Relaxed crystal structures

Hg4ZnSe5 (R3m), relaxed in r2SCAN+rVV10:
{"group": "R3m", "cell": {"a": 4.262, "c": 52.735}, "sites": [["Hg", "3a", 0, 0, 0], ["Hg", "3a", 0, 0, 0.1961], ["Hg", "3a", 0, 0, 0.4022], ["Hg", "3a", 0, 0, 0.598], ["Zn", "3a", 0, 0, 0.7981], ["Se", "3a", 0, 0, 0.05], ["Se", "3a", 0, 0, 0.2461], ["Se", "3a", 0, 0, 0.4524], ["Se", "3a", 0, 0, 0.648], ["Se", "3a", 0, 0, 0.8444]]}

Hg4ZnSe5 (R3m), relaxed in r2SCAN:
{"group": "R3m", "cell": {"a": 4.287, "c": 52.94}, "sites": [["Hg", "3a", 0, 0, 0], ["Hg", "3a", 0, 0, 0.1962], ["Hg", "3a", 0, 0, 0.4021], ["Hg", "3a", 0, 0, 0.5981], ["Zn", "3a", 0, 0, 0.7984], ["Se", "3a", 0, 0, 0.0501], ["Se", "3a", 0, 0, 0.2463], ["Se", "3a", 0, 0, 0.4525], ["Se", "3a", 0, 0, 0.6482], ["Se", "3a", 0, 0, 0.8446]]}
